Relaxed surfaces of PtHg4 (Im-3m)

Miller indices refer to the conventional cell with roughly a = 6.2 Å. A slab's termination, or an adsorbate's site, needn't be the most stable one. Unless it was free, the lattice is the bulk crystal's, which may come from another functional.

A (110) slab (12 Hg and 3 Pt atoms), relaxed in r2SCAN:
15
Lattice="5.4412 0 0 -1.8137 5.13 0 0 0 27.5481" pbc="T T F"
Hg 3.51 4.964 6.69
Hg 4.414 2.395 9.242
Hg 0.787 4.96 9.242
Pt 3.508 4.961 9.39
Hg 0.812 1.148 11.518
Hg 2.576 3.643 11.518
Pt 1.694 2.395 13.774
Hg 4.414 2.395 13.774
Hg 0.787 4.96 13.774
Hg 0.812 1.148 16.03
Hg 2.576 3.643 16.03
Pt 3.508 4.961 18.158
Hg 4.414 2.395 18.306
Hg 0.787 4.96 18.306
Hg 3.51 4.964 20.858

A (110) slab (12 Hg and 3 Pt atoms), relaxed in r2SCAN with the first 5 atoms held:
15
Lattice="5.4412 0 0 -1.8137 5.13 0 0 0 25.3268" pbc="T T F"
Hg 0.907 1.283 11.553
Hg 2.721 3.848 11.553
Pt 0 0 13.774
Hg 2.721 0 13.774
Hg -0.907 2.565 13.774
Hg 0.811 1.147 7.127
Hg 2.816 3.983 7.127
Pt 1.814 2.565 9.308
Hg 2.721 0 9.363
Hg -0.907 2.565 9.363
Hg 0.882 1.247 16.037
Hg 2.746 3.883 16.037
Pt 1.814 2.565 18.143
Hg 2.721 0 18.37
Hg -0.907 2.565 18.37

A (100) slab (20 Hg and 5 Pt atoms), relaxed in r2SCAN:
25
Lattice="6.2829 0 0 0 6.2829 0 0 0 29.9274" pbc="T T F"
Hg 0.243 1.748 6.812
Hg 0.243 4.535 6.812
Pt 0.254 0 8.801
Hg 1.884 1.597 10.128
Hg 4.909 1.597 10.132
Hg 1.884 4.685 10.128
Hg 4.909 4.686 10.132
Pt 3.395 3.141 11.811
Hg 1.816 1.571 13.369
Hg 4.974 1.571 13.37
Hg 1.816 4.712 13.369
Hg 4.974 4.712 13.37
Pt 0.254 0 14.964
Hg 1.816 1.571 16.559
Hg 4.974 1.571 16.558
Hg 1.816 4.712 16.559
Hg 4.974 4.712 16.558
Pt 3.395 3.141 18.117
Hg 1.884 1.597 19.799
Hg 4.909 1.597 19.796
Hg 1.884 4.685 19.799
Hg 4.909 4.686 19.796
Pt 0.254 0 21.126
Hg 0.243 1.748 23.116
Hg 0.243 4.535 23.116

A (211) slab (24 Hg and 6 Pt atoms), relaxed in r2SCAN with the first 10 atoms held:
30
Lattice="5.4412 0 0 0 8.8854 0 0 0 28.3275" pbc="T T F"
Hg 2.721 2.221 12.24
Hg 2.721 6.664 12.24
Hg 0.907 0 13.523
Hg 0.907 4.443 13.523
Pt 3.627 4.443 13.523
Hg 4.534 2.221 14.805
Hg 4.534 6.664 14.805
Pt 0 0 16.087
Hg 2.721 0 16.087
Hg 2.721 4.443 16.087
Hg 4.539 2.17 7.17
Hg 4.539 6.715 7.17
Hg 2.945 0 8.266
Hg 2.688 4.443 8.253
Pt 0.001 4.443 8.436
Hg 0.988 2.225 9.642
Hg 0.988 6.661 9.642
Pt 1.843 0 10.932
Hg 4.459 4.443 10.934
Hg 4.566 0 10.978
Hg 0.956 2.207 17.401
Hg 0.956 6.679 17.401
Hg 4.451 0 18.639
Pt 1.823 4.443 18.622
Hg 4.554 4.443 18.696
Hg 2.537 2.463 20.296
Hg 2.537 6.423 20.296
Pt 3.261 0 20.999
Hg 0.555 0 21.248
Hg 4.941 4.443 21.855

A (321) slab (28 Hg and 7 Pt atoms), relaxed in r2SCAN with the first 15 atoms held:
35
Lattice="5.4412 0 0 -1.8137 13.5727 0 0 0 25.1347" pbc="T T F"
Hg 0.907 3.393 10.468
Hg 2.721 10.18 10.468
Hg 4.534 0.969 11.308
Hg 0.907 7.756 11.308
Pt 3.627 7.756 11.308
Hg 4.534 5.332 12.148
Hg 0.907 12.118 12.148
Pt 0 2.908 12.987
Hg 2.721 2.908 12.987
Hg -0.907 9.695 12.987
Hg 0.907 0.485 13.827
Hg 2.721 7.271 13.827
Hg 0.907 4.847 14.666
Pt 0 11.634 14.666
Hg 2.721 11.634 14.666
Hg 1.925 3.544 5.346
Hg 0.743 6.331 7.512
Hg 4.622 3.621 7.865
Pt 1.9 3.844 8.033
Hg 0.813 10.667 8.015
Hg 2.74 1.322 8.529
Hg -0.825 8.441 8.686
Hg 3.015 5.834 9.503
Hg -0.984 12.705 9.512
Pt 1.77 12.61 9.66
Hg 0.849 9.155 15.407
Hg 4.471 2.429 15.492
Pt 1.793 6.787 16.315
Hg 4.542 6.671 16.488
Hg 0.908 13.241 16.694
Hg -1.082 10.963 17.269
Hg 2.538 4.525 17.558
Pt 3.265 1.991 17.786
Hg 2.683 8.795 17.893
Hg 0.567 1.914 18.034
